Relaxed structures from a DFT study of these cases:
- H2 adsorbed on amorphous SiO2 with 4.1 OH per nm², carrying the product of Ru(chd)(CO)3 → Ru(chd)(CO)2* + CO
- the reaction Ru(chd)(CO)2* + H2 → Ru(chd)(CO)2(H2) (which leaves the surface) on amorphous SiO2 with 4.1 OH per nm², carrying the product of Ru(chd)(CO)3 → Ru(chd)(CO)2* + CO
- the reaction Ru(chd)(CO)2* + H2 → Ru(chd)(CO)(H2)* + CO (with the co-reactant's H-H bond parted) on amorphous SiO2 with 4.1 OH per nm², carrying the product of Ru(chd)(CO)3 → Ru(chd)(CO)2* + CO
- the reaction Ru(chd)(CO)2* + H2 → RuH(CO)2(chd·H)* on amorphous SiO2 with 4.1 OH per nm², carrying the product of Ru(chd)(CO)3 → Ru(chd)(CO)2* + CO

They can include metastable forms and reference structures, such as a clean host or a free molecule. Learned potentials proposed many of the starting structures, and made any amorphous part.

A slab (C8H20O62RuSi29), relaxed in r2SCAN+rVV10 with the first 34 atoms held:
120
Lattice="12.0481 0 0 -0.1842 12.0409 0 0 0 27.5" pbc="T T F"
H 6.495 8.504 6
H 1.397 2.37 6.221
H 5.891 4.253 6.189
H 11.44 11.547 6.235
O 0.269 11.591 6.618
O 0.771 2.226 6.933
O 8.161 3.645 7.092
H 10.633 4.226 7.212
Si 6.606 3.958 7.436
Si 6.571 8.685 7.449
Si 0.771 0.764 7.654
O 7.192 10.182 7.743
H 2.94 4.14 7.884
Si 9.444 3.98 8.027
O 5.941 2.668 8.148
O 7.549 7.546 8.092
O 5.076 8.57 8.086
O 2.237 0.405 8.21
O 6.488 5.182 8.481
O 9.145 0.083 8.704
O 11.695 0.874 8.784
O 9.067 5.368 8.81
O 3.884 10.753 8.875
O 9.703 2.679 8.951
Si 7.654 6.183 8.968
Si 7.948 10.878 9
Si 3.326 0.06 9.347
Si 10.2 1.178 9.301
Si 4.285 9.267 9.312
O 8.806 9.659 9.647
O 2.968 8.441 9.835
O 6.863 11.426 10.101
O 5.329 9.28 10.562
O 2.308 11.819 10.685
Si 3.022 4.297 9.328
O 3.021 5.894 9.454
O 4.47 1.164 9.659
Si 5.365 2.512 9.665
O 4.391 3.749 9.99
O 1.816 3.594 10.15
O 7.32 6.42 10.534
Si 2.847 7.019 10.569
O 6.537 2.605 10.793
O 10.349 1.101 10.904
Si 9.195 9.472 11.217
O 1.398 6.78 11.262
O 11.733 3.291 11.525
O 10.668 10.018 11.522
O 4.13 7.026 11.576
Si 1.302 3.319 11.664
O 9.002 7.958 11.716
Si 7.103 11.486 11.704
O 9.04 3.18 11.769
Si 10.461 2.379 11.904
Si 4.961 8.396 11.91
Si 7.612 2.429 11.995
Si 7.657 7.076 11.965
Si 2.009 0.286 12.143
O 7.963 0.853 12.061
O 8.167 10.351 12.105
O 1.947 1.919 12.209
O 0.333 11.792 12.389
O 6.406 7.987 12.492
O 1.696 4.582 12.634
Si 1.173 6.13 12.739
O 5.855 11.304 12.715
Si 11.397 10.609 12.84
O 3.97 9.253 12.85
O 7.946 6.027 13.153
O 2.775 11.625 13.26
O 10.746 1.869 13.398
O 11.718 6.132 13.363
O 0.171 9.346 13.421
O 7.1 2.77 13.492
O 1.95 7.216 13.681
O 10.326 11.286 13.886
Si 3.37 10.275 13.952
H 4.345 2.383 14.204
Si 1.153 8.469 14.375
H 7.996 10.301 14.378
Si 5.966 11.237 14.364
Si 10.321 0.77 14.494
Si 8.254 6.392 14.72
Si 7.354 1.879 14.848
H 4.413 4.801 14.783
O 9.706 7.139 14.763
O 7.146 10.219 14.829
O 6.28 0.688 14.924
O 8.79 1.108 14.891
Si 11.209 6.583 14.863
O 2.273 9.513 14.877
O 4.575 10.674 14.935
C 3.81 2.761 15.07
H 7.013 8.23 15.187
H 1.904 5.039 15.284
C 3.839 4.139 15.427
O 7.109 7.288 15.388
O 0.16 7.743 15.438
O 8.395 5.001 15.564
O 11.317 0.989 15.746
H 3.24 0.798 15.852
H 9.29 4.862 15.919
O 11.125 5.308 15.87
C 3.239 1.87 16.002
H 7.445 3.741 16.037
O 7.068 2.833 16.121
C 2.616 4.759 16.076
H 11.922 4.848 16.161
H 11.239 0.44 16.528
H 2.897 5.69 16.573
H 0.953 3.47 16.722
Ru 4.846 2.908 17.028
C 1.953 3.786 17.066
C 2.787 2.529 17.217
H 2.47 1.879 18.027
H 1.82 4.255 18.043
C 5.105 4.357 18.194
C 5.305 1.574 18.262
O 5.067 5.253 18.919
O 5.542 0.745 19.027

A slab (C8H22O62RuSi29), relaxed in r2SCAN+rVV10 with the first 34 atoms held:
122
Lattice="12.0481 0 0 -0.1842 12.0409 0 0 0 27.5" pbc="T T F"
H 6.495 8.504 6
H 1.397 2.37 6.221
H 5.891 4.253 6.189
H 11.44 11.547 6.235
O 0.269 11.591 6.618
O 0.771 2.226 6.933
O 8.161 3.645 7.092
H 10.633 4.226 7.212
Si 6.606 3.958 7.436
Si 6.571 8.685 7.449
Si 0.771 0.764 7.654
O 7.192 10.182 7.743
H 2.94 4.14 7.884
Si 9.444 3.98 8.027
O 5.941 2.668 8.148
O 7.549 7.546 8.092
O 5.076 8.57 8.086
O 2.237 0.405 8.21
O 6.488 5.182 8.481
O 9.145 0.083 8.704
O 11.695 0.874 8.784
O 9.067 5.368 8.81
O 3.884 10.753 8.875
O 9.703 2.679 8.951
Si 7.654 6.183 8.968
Si 7.948 10.878 9
Si 3.326 0.06 9.347
Si 10.2 1.178 9.301
Si 4.285 9.267 9.312
O 8.806 9.659 9.647
O 2.968 8.441 9.835
O 6.863 11.426 10.101
O 5.329 9.28 10.562
O 2.308 11.819 10.685
Si 3.022 4.297 9.328
O 3.029 5.893 9.449
O 4.47 1.164 9.66
Si 5.365 2.513 9.664
O 4.389 3.746 9.991
O 1.814 3.594 10.149
O 7.327 6.419 10.539
Si 2.849 7.017 10.564
O 6.54 2.616 10.788
O 10.348 1.094 10.903
O 1.394 6.772 11.245
Si 9.193 9.477 11.218
O 11.737 3.276 11.534
O 10.669 10.024 11.515
O 4.126 7.028 11.577
Si 1.305 3.317 11.664
O 9.001 7.964 11.72
Si 7.102 11.49 11.704
O 9.047 3.182 11.76
Si 10.459 2.368 11.909
Si 4.958 8.398 11.91
Si 7.616 2.438 11.987
Si 7.657 7.081 11.971
Si 2.015 0.288 12.141
O 7.957 0.862 12.053
O 8.172 10.361 12.106
O 1.961 1.923 12.216
O 0.336 11.801 12.388
O 6.403 7.989 12.493
O 1.695 4.582 12.631
Si 1.172 6.127 12.723
O 5.856 11.31 12.717
O 3.966 9.26 12.845
Si 11.404 10.61 12.828
O 7.947 6.048 13.175
O 2.772 11.634 13.27
O 10.73 1.851 13.403
O 11.72 6.131 13.353
O 0.189 9.349 13.398
O 7.109 2.792 13.482
O 1.947 7.219 13.657
H 4.553 3.404 13.89
O 10.355 11.276 13.9
Si 3.377 10.281 13.953
Si 1.162 8.472 14.358
Si 5.957 11.27 14.37
Si 10.302 0.753 14.507
H 8.03 10.415 14.483
Si 8.27 6.432 14.736
Si 7.346 1.888 14.833
C 4.17 3.91 14.771
H 5.689 5.405 14.771
O 9.731 7.154 14.762
O 6.231 0.734 14.907
O 8.76 1.081 14.855
Si 11.227 6.588 14.854
O 2.276 9.514 14.873
O 7.151 10.277 14.856
O 4.58 10.674 14.936
H 2.66 2.405 15.245
H 7.083 8.316 15.192
C 4.815 5.062 15.314
H 3.679 6.888 15.275
O 7.16 7.373 15.401
O 0.173 7.751 15.425
C 3.15 3.325 15.545
O 8.403 5.049 15.596
O 11.153 0.956 15.858
O 11.155 5.31 15.86
H 7.518 3.74 16.03
H 9.295 4.912 15.958
C 4.018 6.149 16.008
H 11.924 0.42 16.053
O 7.124 2.838 16.118
H 11.952 4.874 16.173
H 1.884 5.846 16.27
H 1.573 11.567 16.45
H 4.676 6.68 16.698
H 1.842 0.179 16.799
Ru 4.924 3.391 16.793
C 2.916 4.023 16.8
C 2.821 5.541 16.759
H 2.239 3.543 17.503
C 4.611 1.814 17.766
H 2.766 5.93 17.778
C 5.567 4.412 18.242
O 4.375 0.848 18.348
O 5.767 5.115 19.132

A slab (C8H22O62RuSi29), relaxed in r2SCAN+rVV10 with the first 34 atoms held:
122
Lattice="12.0481 0 0 -0.1842 12.0409 0 0 0 27.5" pbc="T T F"
H 6.495 8.504 6
H 1.397 2.37 6.221
H 5.891 4.253 6.189
H 11.44 11.547 6.235
O 0.269 11.591 6.618
O 0.771 2.226 6.933
O 8.161 3.645 7.092
H 10.633 4.226 7.212
Si 6.606 3.958 7.436
Si 6.571 8.685 7.449
Si 0.771 0.764 7.654
O 7.192 10.182 7.743
H 2.94 4.14 7.884
Si 9.444 3.98 8.027
O 5.941 2.668 8.148
O 7.549 7.546 8.092
O 5.076 8.57 8.086
O 2.237 0.405 8.21
O 6.488 5.182 8.481
O 9.145 0.083 8.704
O 11.695 0.874 8.784
O 9.067 5.368 8.81
O 3.884 10.753 8.875
O 9.703 2.679 8.951
Si 7.654 6.183 8.968
Si 7.948 10.878 9
Si 3.326 0.06 9.347
Si 10.2 1.178 9.301
Si 4.285 9.267 9.312
O 8.806 9.659 9.647
O 2.968 8.441 9.835
O 6.863 11.426 10.101
O 5.329 9.28 10.562
O 2.308 11.819 10.685
Si 3.025 4.298 9.327
O 3.034 5.894 9.448
O 4.471 1.163 9.66
Si 5.365 2.512 9.665
O 4.391 3.747 9.991
O 1.816 3.597 10.15
O 7.326 6.418 10.539
Si 2.85 7.017 10.564
O 6.538 2.611 10.793
O 10.351 1.099 10.903
O 1.394 6.77 11.242
Si 9.193 9.474 11.217
O 11.738 3.285 11.529
O 10.67 10.018 11.509
O 4.125 7.029 11.58
Si 1.306 3.319 11.664
O 8.999 7.961 11.721
Si 7.103 11.49 11.703
O 9.046 3.185 11.757
Si 10.461 2.377 11.903
Si 4.956 8.4 11.912
Si 7.618 2.434 11.988
Si 7.655 7.079 11.972
Si 2.011 0.288 12.141
O 7.965 0.859 12.051
O 8.168 10.356 12.105
O 1.956 1.923 12.214
O 0.33 11.8 12.38
O 6.401 7.988 12.495
O 1.695 4.583 12.634
Si 1.171 6.129 12.722
O 5.855 11.317 12.715
O 3.967 9.263 12.848
Si 11.401 10.609 12.824
O 7.945 6.046 13.175
O 11.717 6.132 13.348
O 2.769 11.632 13.267
O 10.731 1.866 13.401
O 0.183 9.35 13.4
O 7.122 2.781 13.489
O 1.941 7.223 13.655
H 4.533 3.331 13.906
O 10.329 11.273 13.874
Si 3.371 10.283 13.956
Si 1.158 8.476 14.361
H 8.004 10.365 14.392
Si 5.956 11.264 14.367
Si 10.31 0.752 14.483
H 5.693 5.351 14.712
Si 8.269 6.422 14.738
Si 7.357 1.874 14.838
C 4.167 3.865 14.779
O 9.728 7.149 14.766
O 7.154 10.267 14.837
O 6.238 0.725 14.915
O 8.768 1.055 14.862
Si 11.226 6.586 14.85
O 2.275 9.514 14.875
O 4.578 10.677 14.937
H 3.697 6.862 15.203
H 7.064 8.295 15.203
H 2.656 2.382 15.326
C 4.825 5.03 15.278
O 7.158 7.355 15.413
O 0.168 7.751 15.425
C 3.156 3.308 15.586
O 8.412 5.036 15.592
O 11.296 0.974 15.743
H 9.31 4.899 15.939
O 11.16 5.303 15.852
H 7.537 3.728 16.029
C 4.043 6.14 15.951
O 7.148 2.824 16.125
H 11.956 4.83 16.11
H 1.91 5.854 16.257
H 11.252 0.388 16.5
H 4.713 6.686 16.615
C 2.856 5.561 16.737
Ru 4.95 3.402 16.803
C 2.944 4.045 16.821
H 5.305 9.4 17.448
H 2.277 3.588 17.548
H 5.783 8.861 17.629
H 2.819 5.981 17.745
C 4.633 1.847 17.81
C 5.607 4.465 18.215
O 4.393 0.892 18.409
O 5.809 5.2 19.08

A slab (C8H20O62RuSi29), relaxed in r2SCAN+rVV10 with the first 34 atoms held:
120
Lattice="12.0481 0 0 -0.1842 12.0409 0 0 0 27.5" pbc="T T F"
H 6.495 8.504 6
H 1.397 2.37 6.221
H 5.891 4.253 6.189
H 11.44 11.547 6.235
O 0.269 11.591 6.618
O 0.771 2.226 6.933
O 8.161 3.645 7.092
H 10.633 4.226 7.212
Si 6.606 3.958 7.436
Si 6.571 8.685 7.449
Si 0.771 0.764 7.654
O 7.192 10.182 7.743
H 2.94 4.14 7.884
Si 9.444 3.98 8.027
O 5.941 2.668 8.148
O 7.549 7.546 8.092
O 5.076 8.57 8.086
O 2.237 0.405 8.21
O 6.488 5.182 8.481
O 9.145 0.083 8.704
O 11.695 0.874 8.784
O 9.067 5.368 8.81
O 3.884 10.753 8.875
O 9.703 2.679 8.951
Si 7.654 6.183 8.968
Si 7.948 10.878 9
Si 3.326 0.06 9.347
Si 10.2 1.178 9.301
Si 4.285 9.267 9.312
O 8.806 9.659 9.647
O 2.968 8.441 9.835
O 6.863 11.426 10.101
O 5.329 9.28 10.562
O 2.308 11.819 10.685
Si 3.023 4.298 9.328
O 3.022 5.894 9.453
O 4.47 1.164 9.659
Si 5.365 2.512 9.665
O 4.392 3.749 9.989
O 1.816 3.596 10.152
O 7.32 6.421 10.534
Si 2.848 7.019 10.569
O 6.537 2.605 10.794
O 10.349 1.101 10.904
Si 9.195 9.472 11.217
O 1.399 6.779 11.262
O 11.734 3.291 11.525
O 10.668 10.018 11.521
O 4.13 7.026 11.576
Si 1.303 3.319 11.665
O 9.002 7.958 11.716
Si 7.103 11.486 11.703
O 9.041 3.181 11.768
Si 10.461 2.379 11.904
Si 4.961 8.396 11.91
Si 7.613 2.43 11.994
Si 7.658 7.076 11.965
Si 2.009 0.286 12.142
O 7.962 0.854 12.062
O 8.167 10.351 12.105
O 1.948 1.92 12.209
O 0.332 11.793 12.389
O 6.407 7.987 12.492
O 1.696 4.582 12.638
Si 1.173 6.13 12.74
O 5.855 11.304 12.714
Si 11.396 10.61 12.839
O 3.971 9.252 12.851
O 7.946 6.027 13.153
O 2.774 11.624 13.26
O 10.745 1.869 13.399
O 11.718 6.133 13.363
O 0.172 9.347 13.42
O 7.103 2.773 13.492
O 1.949 7.217 13.681
O 10.324 11.287 13.885
Si 3.37 10.275 13.952
H 4.369 2.451 14.177
Si 1.153 8.471 14.375
H 7.996 10.302 14.376
Si 5.965 11.239 14.363
Si 10.321 0.77 14.494
Si 8.254 6.392 14.72
Si 7.355 1.881 14.848
H 4.439 4.851 14.829
O 9.705 7.14 14.763
O 7.147 10.222 14.829
O 6.279 0.691 14.92
O 8.79 1.11 14.893
Si 11.209 6.584 14.863
O 2.273 9.514 14.878
O 4.575 10.676 14.935
C 3.826 2.805 15.048
H 7.012 8.229 15.187
H 1.927 5.089 15.311
C 3.856 4.172 15.446
O 7.108 7.288 15.388
O 0.16 7.745 15.438
O 8.395 5.002 15.564
O 11.319 0.987 15.745
H 3.237 0.824 15.764
C 3.24 1.89 15.947
H 9.29 4.863 15.919
O 11.125 5.31 15.87
H 7.442 3.741 16.039
O 7.066 2.833 16.121
C 2.629 4.778 16.101
H 11.922 4.85 16.161
H 11.24 0.438 16.527
H 2.909 5.69 16.631
H 0.954 3.474 16.685
Ru 4.841 2.89 17.02
C 1.95 3.777 17.052
C 2.779 2.515 17.176
H 2.451 1.841 17.963
H 1.804 4.218 18.041
C 5.278 1.514 18.216
C 5.09 4.301 18.234
O 5.498 0.659 18.956
O 5.045 5.176 18.984

A slab (C8H20O62RuSi29), relaxed in r2SCAN+rVV10 with the first 34 atoms held:
120
Lattice="12.0481 0 0 -0.1842 12.0409 0 0 0 27.5" pbc="T T F"
H 6.495 8.504 6
H 1.397 2.37 6.221
H 5.891 4.253 6.189
H 11.44 11.547 6.236
O 0.269 11.59 6.618
O 0.771 2.226 6.933
O 8.161 3.645 7.092
H 10.634 4.226 7.212
Si 6.606 3.958 7.436
Si 6.571 8.685 7.449
Si 0.771 0.764 7.654
O 7.192 10.182 7.744
H 2.94 4.14 7.884
Si 9.444 3.98 8.027
O 5.941 2.668 8.148
O 7.549 7.546 8.092
O 5.076 8.57 8.086
O 2.237 0.405 8.21
O 6.488 5.182 8.481
O 9.145 0.083 8.704
O 11.695 0.874 8.784
O 9.067 5.368 8.81
O 3.884 10.753 8.875
O 9.703 2.679 8.951
Si 7.654 6.183 8.968
Si 7.948 10.878 9
Si 3.326 0.06 9.346
Si 10.2 1.178 9.301
Si 4.285 9.267 9.312
O 8.806 9.659 9.647
O 2.968 8.441 9.835
O 6.863 11.426 10.101
O 5.329 9.28 10.562
O 2.308 11.819 10.685
Si 3.017 4.299 9.331
O 3.009 5.895 9.463
O 4.47 1.166 9.661
Si 5.366 2.516 9.669
O 4.387 3.75 9.988
O 1.811 3.6 10.161
O 7.317 6.416 10.535
Si 2.849 7.021 10.578
O 6.529 2.621 10.81
O 10.353 1.096 10.902
Si 9.199 9.469 11.215
O 1.412 6.782 11.296
O 11.73 3.283 11.546
O 10.687 9.985 11.505
O 4.135 7.03 11.58
Si 1.297 3.314 11.672
O 9 7.954 11.707
Si 7.113 11.492 11.703
O 9.046 3.183 11.768
Si 10.455 2.365 11.913
Si 4.964 8.401 11.91
O 7.969 0.863 12.041
Si 7.614 2.437 12.006
Si 7.654 7.081 11.962
Si 2.006 0.279 12.139
O 8.182 10.36 12.101
O 1.945 1.913 12.213
O 0.333 11.779 12.372
O 6.411 8.003 12.486
O 1.691 4.567 12.662
O 5.868 11.328 12.725
Si 1.181 6.119 12.766
Si 11.427 10.568 12.817
O 3.975 9.258 12.852
O 7.928 6.051 13.169
O 2.765 11.621 13.265
O 10.732 1.832 13.402
O 11.72 6.137 13.377
O 0.241 9.315 13.369
O 7.14 2.769 13.517
O 1.97 7.172 13.734
O 10.363 11.22 13.875
Si 3.377 10.278 13.955
Si 1.178 8.457 14.382
Si 5.968 11.288 14.374
Si 10.336 0.693 14.481
H 3.762 1.81 14.547
H 8.041 10.444 14.556
Si 8.23 6.489 14.721
O 9.694 7.22 14.718
O 8.786 0.979 14.837
O 6.261 0.739 14.946
Si 7.413 1.871 14.872
Si 11.181 6.626 14.854
O 2.295 9.502 14.891
O 7.143 10.273 14.864
O 4.582 10.696 14.933
H 2.106 2.15 15
H 7.034 8.376 15.118
H 4.392 3.918 15.237
O 7.1 7.436 15.347
C 3.132 2.149 15.377
O 0.152 7.766 15.436
O 8.336 5.151 15.642
H 2.739 4.271 15.687
O 11.312 0.762 15.76
C 3.55 3.556 15.84
O 11.02 5.377 15.873
H 7.557 3.735 16.044
H 9.248 5.003 15.955
H 11.403 1.588 16.247
O 7.311 2.794 16.17
H 11.71 4.806 16.23
H 2.819 0.166 16.281
C 3.239 1.143 16.497
O 0.119 3.254 17.191
C 3.969 3.562 17.297
C 4.379 1.18 17.387
H 4.141 4.537 17.74
H 4.882 0.297 17.757
C 4.729 2.485 17.802
C 1.043 2.864 17.798
Ru 2.609 2.027 18.297
H 5.434 2.625 18.615
C 1.804 0.434 18.89
O 1.131 11.482 19.201

A slab (C8H22O62RuSi29), relaxed in r2SCAN+rVV10 with the first 34 atoms held:
122
Lattice="12.0481 0 0 -0.1842 12.0409 0 0 0 27.5" pbc="T T F"
H 6.495 8.504 6
H 1.397 2.37 6.221
H 5.891 4.253 6.189
H 11.44 11.547 6.235
O 0.269 11.591 6.618
O 0.771 2.226 6.933
O 8.161 3.645 7.092
H 10.633 4.226 7.212
Si 6.606 3.958 7.436
Si 6.571 8.685 7.449
Si 0.771 0.764 7.654
O 7.192 10.182 7.743
H 2.94 4.14 7.884
Si 9.444 3.98 8.027
O 5.941 2.668 8.148
O 7.549 7.546 8.092
O 5.076 8.57 8.086
O 2.237 0.405 8.21
O 6.488 5.182 8.481
O 9.145 0.083 8.704
O 11.695 0.874 8.784
O 9.067 5.368 8.81
O 3.884 10.753 8.875
O 9.703 2.679 8.951
Si 7.654 6.183 8.968
Si 7.948 10.878 9
Si 3.326 0.06 9.347
Si 10.2 1.178 9.301
Si 4.285 9.267 9.312
O 8.806 9.659 9.647
O 2.968 8.441 9.835
O 6.863 11.426 10.101
O 5.329 9.28 10.562
O 2.308 11.819 10.685
Si 3.022 4.296 9.328
O 3.028 5.893 9.45
O 4.47 1.164 9.66
Si 5.364 2.513 9.664
O 4.389 3.747 9.991
O 1.814 3.592 10.148
O 7.327 6.419 10.539
Si 2.849 7.017 10.564
O 6.54 2.616 10.787
O 10.348 1.094 10.903
O 1.395 6.773 11.246
Si 9.193 9.477 11.218
O 11.737 3.275 11.534
O 10.669 10.023 11.517
O 4.127 7.028 11.577
Si 1.304 3.316 11.664
O 9 7.964 11.72
Si 7.101 11.491 11.704
O 9.047 3.182 11.761
Si 10.459 2.368 11.909
Si 4.958 8.398 11.91
Si 7.615 2.438 11.987
Si 7.656 7.081 11.971
Si 2.014 0.287 12.141
O 7.956 0.862 12.054
O 8.171 10.361 12.106
O 1.96 1.922 12.216
O 0.336 11.8 12.388
O 6.402 7.99 12.493
O 1.696 4.581 12.63
Si 1.173 6.127 12.724
O 5.855 11.31 12.717
O 3.965 9.259 12.845
Si 11.404 10.61 12.83
O 7.945 6.048 13.175
O 2.771 11.633 13.27
O 10.731 1.85 13.403
O 11.721 6.13 13.352
O 0.188 9.348 13.4
O 7.107 2.793 13.482
O 1.948 7.217 13.659
H 4.55 3.425 13.894
O 10.355 11.277 13.902
Si 3.376 10.281 13.954
Si 1.162 8.471 14.359
Si 5.957 11.27 14.369
Si 10.3 0.754 14.509
H 8.029 10.415 14.478
Si 8.269 6.434 14.736
Si 7.344 1.89 14.833
C 4.163 3.92 14.78
H 5.673 5.424 14.803
O 9.731 7.154 14.761
O 6.23 0.734 14.906
O 8.759 1.084 14.856
Si 11.226 6.586 14.853
O 2.276 9.513 14.874
O 7.151 10.277 14.855
O 4.58 10.673 14.936
H 2.659 2.402 15.234
H 7.085 8.321 15.19
C 4.799 5.069 15.337
H 3.649 6.887 15.313
O 7.16 7.378 15.4
O 0.174 7.749 15.426
C 3.144 3.32 15.546
O 8.398 5.052 15.598
O 11.148 0.956 15.862
O 11.152 5.307 15.858
H 11.932 0.437 16.05
H 7.512 3.743 16.03
H 9.29 4.913 15.959
C 3.993 6.144 16.04
O 7.117 2.841 16.116
H 11.948 4.864 16.164
H 1.86 5.826 16.297
H 1.554 11.572 16.467
H 4.644 6.674 16.736
H 1.863 0.207 16.757
Ru 4.916 3.383 16.799
C 2.903 4.003 16.807
C 2.799 5.521 16.783
H 2.226 3.512 17.503
C 4.603 1.799 17.76
H 2.741 5.899 17.806
O 4.363 0.83 18.336
C 5.557 4.394 18.255
O 5.759 5.091 19.149

A slab (C8H22O62RuSi29), relaxed in r2SCAN+rVV10 with the first 34 atoms held:
122
Lattice="12.0481 0 0 -0.1842 12.0409 0 0 0 27.5" pbc="T T F"
H 6.495 8.504 6
H 1.397 2.37 6.221
H 5.891 4.253 6.189
H 11.44 11.547 6.235
O 0.269 11.591 6.618
O 0.771 2.226 6.933
O 8.161 3.645 7.092
H 10.633 4.226 7.212
Si 6.606 3.958 7.436
Si 6.571 8.685 7.449
Si 0.771 0.764 7.654
O 7.192 10.182 7.743
H 2.94 4.14 7.884
Si 9.444 3.98 8.027
O 5.941 2.668 8.148
O 7.549 7.546 8.092
O 5.076 8.57 8.086
O 2.237 0.405 8.21
O 6.488 5.182 8.481
O 9.145 0.083 8.704
O 11.695 0.874 8.784
O 9.067 5.368 8.81
O 3.884 10.753 8.875
O 9.703 2.679 8.951
Si 7.654 6.183 8.968
Si 7.948 10.878 9
Si 3.326 0.06 9.347
Si 10.2 1.178 9.301
Si 4.285 9.267 9.312
O 8.806 9.659 9.647
O 2.968 8.441 9.835
O 6.863 11.426 10.101
O 5.329 9.28 10.562
O 2.308 11.819 10.685
Si 3.024 4.298 9.327
O 3.034 5.894 9.447
O 4.471 1.163 9.66
Si 5.365 2.512 9.665
O 4.391 3.747 9.991
O 1.817 3.596 10.15
O 7.326 6.418 10.538
Si 2.85 7.016 10.563
O 6.539 2.614 10.791
O 10.351 1.098 10.903
O 1.395 6.768 11.241
Si 9.194 9.475 11.217
O 11.739 3.283 11.53
O 10.671 10.018 11.512
O 4.126 7.028 11.578
Si 1.307 3.317 11.665
O 8.999 7.962 11.721
Si 7.102 11.49 11.703
O 9.047 3.185 11.76
Si 10.462 2.376 11.904
Si 4.957 8.399 11.912
Si 7.617 2.437 11.988
Si 7.655 7.08 11.971
Si 2.012 0.286 12.143
O 7.961 0.861 12.05
O 8.169 10.357 12.105
O 1.956 1.921 12.214
O 0.332 11.797 12.384
O 6.402 7.989 12.494
O 1.697 4.582 12.634
Si 1.172 6.127 12.721
O 5.856 11.314 12.716
O 3.967 9.261 12.848
Si 11.401 10.608 12.828
O 7.945 6.045 13.174
O 11.718 6.129 13.346
O 2.771 11.63 13.267
O 10.735 1.864 13.402
O 0.179 9.347 13.406
O 7.117 2.786 13.487
O 1.942 7.221 13.655
H 4.536 3.322 13.938
O 10.33 11.275 13.878
Si 3.371 10.28 13.957
Si 1.158 8.473 14.362
H 8.01 10.389 14.416
Si 5.953 11.269 14.367
Si 10.303 0.753 14.483
H 5.683 5.351 14.743
Si 8.268 6.426 14.736
O 8.757 1.05 14.846
Si 7.35 1.875 14.834
C 4.169 3.852 14.813
Si 11.226 6.581 14.848
O 9.73 7.148 14.765
O 7.154 10.279 14.847
O 6.224 0.733 14.909
O 2.275 9.51 14.875
O 4.578 10.672 14.937
H 3.671 6.838 15.238
H 7.071 8.304 15.184
C 4.82 5.021 15.312
H 2.674 2.355 15.365
O 7.158 7.365 15.404
O 0.171 7.742 15.426
C 3.166 3.285 15.623
O 8.405 5.043 15.595
O 11.273 0.982 15.755
O 11.155 5.297 15.848
H 9.304 4.903 15.94
H 7.539 3.731 16.023
C 4.03 6.125 15.987
O 7.155 2.825 16.124
H 11.949 4.817 16.101
H 1.9 5.819 16.304
H 11.152 0.464 16.551
H 4.696 6.681 16.647
Ru 4.965 3.393 16.834
C 2.852 5.534 16.779
C 2.954 4.018 16.861
H 2.293 3.555 17.59
H 7.592 11.769 17.552
H 7.704 0.407 17.845
H 2.817 5.951 17.788
C 4.666 1.844 17.856
C 5.634 4.457 18.238
O 4.436 0.898 18.473
O 5.849 5.19 19.101
